Relaxed crystal structures

YGe3N3 (P-3m1), relaxed in r2SCAN:
{"group": "P-3m1", "cell": {"a": 6.157, "c": 6.807}, "sites": [["Y", "1a", 0, 0, 0], ["Y", "1b", 0, 0, 0.5], ["Ge", "6i", 0.4975, 0.5025, 0.1896], ["N", "6i", 0.1627, 0.8373, 0.7395]]}

YGe3N3 (P-31m), relaxed in r2SCAN:
{"group": "P-31m", "cell": {"a": 5.4, "c": 8.968}, "sites": [["Y", "2c", "1/3", "2/3", 0], ["N", "6k", 0.347, 0, 0.1751], ["Ge", "6k", 0.676, 0, 0.2947]]}

YGe3N3 (P6322), relaxed in r2SCAN:
{"group": "P6_322", "cell": {"a": 8.92, "c": 6.802}, "sites": [["Y", "4f", "1/3", "2/3", 0.0001], ["Ge", "12i", 0.3075, 0.9851, 0.3146], ["N", "6h", 0.7817, 0.5634, 0.25], ["N", "6h", 0.4424, 0.8848, 0.25]]}

YGe3N3 (P1), relaxed in r2SCAN:
{"group": "P1", "cell": {"a": 5.398, "b": 5.357, "c": 47.773, "alpha": 91.13, "beta": 89.88, "gamma": 120.41}, "sites": [["Y", "1a", 0, 0, 0], ["Y", "1a", 0.0242, -0.0105, 0.0692], ["Y", "1a", 0.0136, -0.0125, 0.1401], ["Y", "1a", 0.0182, 0.0113, 0.2113], ["Y", "1a", 0.0292, 0.0287, 0.2826], ["Y", "1a", 0.0353, 0.0428, 0.3538], ["Y", "1a", 0.0399, 0.058, 0.425], ["Y", "1a", 0.0494, 0.0779, 0.4963], ["Y", "1a", 0.0581, 0.0894, 0.5675], ["Y", "1a", 0.0525, 0.0982, 0.6387], ["Y", "1a", 0.0776, 0.1485, 0.7099], ["N", "1a", 0.3389, -0.0195, 0.0288], ["N", "1a", 0.0155, 0.3177, 0.0354], ["N", "1a", 0.6869, 0.6655, 0.0354], ["N", "1a", 0.693, -0.013, 0.1041], ["N", "1a", 0.0169, 0.6597, 0.1033], ["N", "1a", 0.3447, 0.3118, 0.1062], ["N", "1a", 0.3393, -0.0001, 0.1764], ["N", "1a", 0.0133, 0.3249, 0.175], ["N", "1a", 0.6881, 0.6751, 0.1757], ["N", "1a", 0.7004, 0.021, 0.2473], ["N", "1a", 0.0264, 0.6959, 0.2471], ["N", "1a", 0.3512, 0.3456, 0.2465], ["N", "1a", 0.3563, 0.0349, 0.3181], ["N", "1a", 0.0303, 0.3602, 0.3185], ["N", "1a", 0.7054, 0.7102, 0.318], ["N", "1a", 0.7136, 0.0508, 0.3892], ["N", "1a", 0.0397, 0.7258, 0.3896], ["N", "1a", 0.3644, 0.3756, 0.3895], ["N", "1a", 0.3683, 0.0671, 0.4605], ["N", "1a", 0.0423, 0.3922, 0.4606], ["N", "1a", 0.7175, 0.7424, 0.4609], ["N", "1a", 0.7295, 0.0849, 0.5323], ["N", "1a", 0.0554, 0.7596, 0.5315], ["N", "1a", 0.3803, 0.4098, 0.5321], ["N", "1a", 0.3822, 0.0951, 0.6042], ["N", "1a", 0.0555, 0.4195, 0.6031], ["N", "1a", 0.7305, 0.7691, 0.6022], ["N", "1a", 0.7334, 0.1137, 0.6739], ["N", "1a", 0.0607, -0.2091, 0.6767], ["N", "1a", 0.3852, 0.4422, 0.6722], ["N", "1a", 0.427, 0.1645, 0.7384], ["N", "1a", 0.0721, 0.4687, 0.7485], ["N", "1a", 0.7561, -0.1643, 0.7481], ["Ge", "1a", 0.3477, 0.6369, 0.0207], ["Ge", "1a", 0.6729, 0.3153, 0.0425], ["Ge", "1a", 0.3495, 0.6569, 0.1143], ["Ge", "1a", 0.6768, 0.3148, 0.0942], ["Ge", "1a", 0.3484, 0.6671, 0.1657], ["Ge", "1a", 0.6844, 0.3371, 0.1857], ["Ge", "1a", 0.3587, 0.6882, 0.2569], ["Ge", "1a", 0.6914, 0.3514, 0.237], ["Ge", "1a", 0.3636, 0.699, 0.3082], ["Ge", "1a", 0.6991, 0.3713, 0.3282], ["Ge", "1a", 0.3727, 0.7195, 0.3994], ["Ge", "1a", 0.7039, 0.3822, 0.3795], ["Ge", "1a", 0.3768, 0.7317, 0.4507], ["Ge", "1a", 0.7116, 0.4026, 0.4707], ["Ge", "1a", 0.3865, 0.7528, 0.5419], ["Ge", "1a", 0.7186, 0.4146, 0.522], ["Ge", "1a", 0.3888, 0.7608, 0.5932], ["Ge", "1a", 0.7272, 0.4343, 0.6132], ["Ge", "1a", 0.3975, -0.2179, 0.6842], ["Ge", "1a", 0.7296, 0.4492, 0.6646], ["Ge", "1a", 0.4065, -0.1913, 0.7361], ["Ge", "1a", 0.7251, 0.4764, 0.7578], ["Ge", "1a", -0.0182, 0.1427, 0.7763], ["Ge", "1a", 0.7042, 0.3042, 0.804], ["Ge", "1a", 0.2302, 0.0923, 0.8194], ["Ge", "1a", 0.0001, 0.6312, 0.8406], ["Ge", "1a", 0.2374, 0.3957, 0.8588], ["Ge", "1a", 0.7071, 0.6364, 0.8787], ["Ge", "1a", -0.0481, 0.1137, 0.8983], ["Ge", "1a", 0.7011, 0.3366, 0.9164], ["Ge", "1a", 0.2365, 0.1216, 0.9386], ["Ge", "1a", -0.0272, 0.6133, 0.9571], ["Ge", "1a", 0.4224, 0.5993, 0.9676]]}

YGe2N3 (P6322), relaxed in r2SCAN:
{"group": "P6_322", "cell": {"a": 5.348, "c": 6.822}, "sites": [["Y", "2b", 0, 0, 0.25], ["Ge", "4f", "1/3", "2/3", 0.0703], ["N", "6g", 0.3248, 0, 0]]}

YGe3N3 (C2221), relaxed in r2SCAN:
{"group": "C222_1", "cell": {"a": 5.142, "b": 25.654, "c": 6.818}, "sites": [["Y", "4b", 0, 0.841, 0.25], ["Y", "4b", 0, 0.1579, 0.25], ["N", "8c", 0.3361, 0.8422, 0.013], ["N", "8c", 0.838, 0.901, 0.0015], ["N", "8c", 0.8539, 0.7813, -0.001], ["Ge", "8c", 0.4859, 0.9079, 0.0603], ["Ge", "8c", 0.0589, 0.9563, 0.9266], ["Ge", "8c", 0.5057, 0.7818, 0.9327]]}

YGe3N3 (C2), relaxed in r2SCAN:
{"group": "I2", "cell": {"a": 5.363, "b": 48.051, "c": 6.802, "beta": 89.75}, "sites": [["Y", "2a", 0, 0.3, 0], ["Y", "2b", 0, 0.3043, 0.5], ["Y", "2b", 0.5, 0.2053, 0], ["Y", "2a", 0.5, 0.2053, 0.5], ["Y", "2a", 0, 0.1089, 0], ["Y", "2b", 0, 0.109, 0.5], ["Y", "2b", 0.5, 0.0121, 0], ["Y", "2a", 0.5, 0.0123, 0.5], ["N", "4c", 0.3301, 0.3016, 0.7564], ["N", "4c", 0.841, 0.3321, 0.7526], ["N", "4c", 0.8401, 0.2702, 0.7446], ["N", "4c", 0.8259, 0.2052, 0.7502], ["N", "4c", 0.3395, 0.2365, 0.7507], ["N", "4c", 0.3375, 0.1738, 0.7496], ["N", "4c", 0.327, 0.1087, 0.7491], ["N", "4c", 0.8379, 0.1402, 0.7507], ["N", "4c", 0.841, 0.0776, 0.7499], ["N", "4c", 0.8368, 0.0129, 0.7363], ["N", "4c", 0.3441, 0.0436, 0.7569], ["N", "4c", 0.3436, 0.9794, 0.7383], ["Ge", "4c", 0.4995, 0.3351, 0.8053], ["Ge", "4c", 0.5025, 0.2696, 0.6797], ["Ge", "4c", 0.001, 0.2374, 0.8184], ["Ge", "4c", 0.0006, 0.1731, 0.6801], ["Ge", "4c", 0.5003, 0.1409, 0.8198], ["Ge", "4c", 0.5036, 0.0765, 0.6809], ["Ge", "4c", 0.0039, 0.0446, 0.8182], ["Ge", "4c", 0.9929, 0.978, 0.6908], ["Ge", "4c", 0.9558, 0.3675, 0.8286], ["Ge", "4c", 0.3182, 0.3805, 0.6432], ["Ge", "4c", 0.7131, 0.404, 0.7003], ["Ge", "4c", 0.5852, 0.9524, 0.8265]]}

YGe3N3 (P1), relaxed in r2SCAN:
{"group": "P1", "cell": {"a": 5.347, "b": 5.269, "c": 39.264, "alpha": 91.78, "beta": 91.96, "gamma": 90.04}, "sites": [["Y", "1a", 0.527, 0.054, 0.043], ["Y", "1a", 0.0451, 0.0752, 0.0978], ["Y", "1a", 0.5987, 0.5571, 0.1826], ["Y", "1a", 0.6123, 0.0697, 0.2371], ["Y", "1a", 0.0992, 0.6239, 0.3218], ["Y", "1a", 0.6129, 0.6368, 0.3764], ["Y", "1a", 0.168, 0.1214, 0.4611], ["Y", "1a", 0.1824, 0.6342, 0.5156], ["Y", "1a", 0.6704, 0.1908, 0.6005], ["Y", "1a", 0.1809, 0.1979, 0.6553], ["N", "1a", 0.8217, 0.3306, 0.0105], ["N", "1a", 0.4137, 0.3583, 0.1349], ["N", "1a", 0.9681, 0.8702, 0.0417], ["N", "1a", 0.4466, 0.8711, 0.0977], ["N", "1a", 0.7759, 0.3876, 0.081], ["N", "1a", 0.2641, 0.3659, 0.0618], ["N", "1a", 0.864, 0.9128, 0.1456], ["N", "1a", 0.8963, 0.4426, 0.2741], ["N", "1a", 0.3934, 0.9582, 0.1822], ["N", "1a", 0.4074, 0.4715, 0.2374], ["N", "1a", 0.9212, 0.807, 0.2197], ["N", "1a", 0.9162, 0.3025, 0.2], ["N", "1a", 0.456, 0.8942, 0.2848], ["N", "1a", 0.9881, 0.9238, 0.4134], ["N", "1a", 0.4992, 0.4219, 0.3218], ["N", "1a", 0.0128, 0.4344, 0.3764], ["N", "1a", 0.3452, 0.9442, 0.3585], ["N", "1a", 0.8406, 0.9399, 0.3397], ["N", "1a", 0.4338, 0.4773, 0.424], ["N", "1a", 0.4656, 0.0065, 0.5525], ["N", "1a", 0.9633, 0.5232, 0.4608], ["N", "1a", 0.9768, 0.0352, 0.516], ["N", "1a", 0.4908, 0.3714, 0.4982], ["N", "1a", 0.486, 0.8669, 0.4784], ["N", "1a", 0.0212, 0.4575, 0.5633], ["N", "1a", 0.4919, 0.4862, 0.6879], ["N", "1a", 0.0726, 0.9875, 0.6006], ["N", "1a", 0.6221, 0.0122, 0.6564], ["N", "1a", 0.9057, 0.4981, 0.6362], ["N", "1a", 0.408, 0.5105, 0.6174], ["Ge", "1a", 0.9711, 0.5161, 0.0471], ["Ge", "1a", 0.4792, 0.5188, 0.0948], ["Ge", "1a", 0.5409, 0.0345, 0.1402], ["Ge", "1a", 0.0465, -0.0017, 0.1855], ["Ge", "1a", 0.0588, 0.5096, 0.2341], ["Ge", "1a", 0.5751, 0.5665, 0.2796], ["Ge", "1a", 0.5401, 0.0723, 0.325], ["Ge", "1a", 0.0522, 0.0834, 0.3731], ["Ge", "1a", 0.11, 0.5986, 0.4186], ["Ge", "1a", 0.6164, 0.5626, 0.464], ["Ge", "1a", 0.6283, 0.0739, 0.5126], ["Ge", "1a", 0.1452, 0.1311, 0.558], ["Ge", "1a", 0.1054, 0.6364, 0.6034], ["Ge", "1a", 0.6214, 0.6556, 0.6512], ["Ge", "1a", 0.66, 0.1887, 0.7021], ["Ge", "1a", 0.2072, 0.6886, 0.7037], ["Ge", "1a", 0.3722, 1.0128, 0.7426], ["Ge", "1a", 1.0461, 0.3472, 0.7389], ["Ge", "1a", 0.5828, 0.8677, 0.7936], ["Ge", "1a", 0.9049, 0.5217, 0.7951], ["Ge", "1a", 0.2602, 0.7186, 0.8289], ["Ge", "1a", 0.7296, 0.2014, 0.8315], ["Ge", "1a", 1.03, 0.993, 0.8672], ["Ge", "1a", 0.4857, 0.4601, 0.8699], ["Ge", "1a", 0.1636, 0.3242, 0.9079], ["Ge", "1a", 0.8374, 0.6713, 0.9007], ["Ge", "1a", 0.3498, 0.1684, 0.9616], ["Ge", "1a", 0.673, 0.8318, 0.9543], ["Ge", "1a", 0.5326, 0.5308, 0.9949], ["Ge", "1a", 0.9807, 1.0253, 0.9961]]}

Y2Ge3N6 (Fdd2), relaxed in r2SCAN:
{"group": "Fdd2", "cell": {"a": 21.997, "b": 7.622, "c": 7.255}, "sites": [["Ge", "8a", 0, 0, 0], ["Ge", "16b", 0.3319, 0.0155, -0.0215], ["Y", "16b", 0.3256, 0.0145, 0.5285], ["N", "16b", 0.9891, 0.2224, 0.0978], ["N", "16b", 0.3258, 0.2125, 0.1303], ["N", "16b", 0.6445, 0.2015, 0.0622]]}

YGe3N3 (P21/c), relaxed in r2SCAN:
{"group": "P2_1/c", "cell": {"a": 17.982, "b": 5.458, "c": 9.489, "beta": 102.12}, "sites": [["Y", "4e", 0.1989, 0.2483, 0.2036], ["Y", "4e", 0.1981, 0.7489, 0.4558], ["Ge", "4e", 0.0701, 0.1326, 0.8663], ["Ge", "4e", 0.0697, 0.6326, 0.6891], ["Ge", "4e", 0.326, 0.131, 0.4741], ["Ge", "4e", 0.3287, 0.6236, 0.2955], ["Ge", "4e", 0.4644, 0.0271, 0.8308], ["Ge", "4e", 0.4656, 0.1621, 0.5499], ["N", "4e", 0.1143, 0.0003, 0.0457], ["N", "4e", 0.1149, 0.0654, 0.3489], ["N", "4e", 0.1149, 0.5658, 0.2419], ["N", "4e", 0.2799, 0.0707, 0.9178], ["N", "4e", 0.2801, 0.5032, 0.1145], ["N", "4e", 0.2862, 0.5689, 0.8131]]}

YGe2N3 (Cmce), relaxed in r2SCAN:
{"group": "Cmce", "cell": {"a": 13.941, "b": 9.565, "c": 5.449}, "sites": [["Y", "8e", 0.25, 0.1242, 0.25], ["Ge", "16g", 0.0882, 0.161, 0.631], ["N", "8d", 0.3555, 0, 0], ["N", "16g", 0.1446, 0.1976, 0.9329]]}
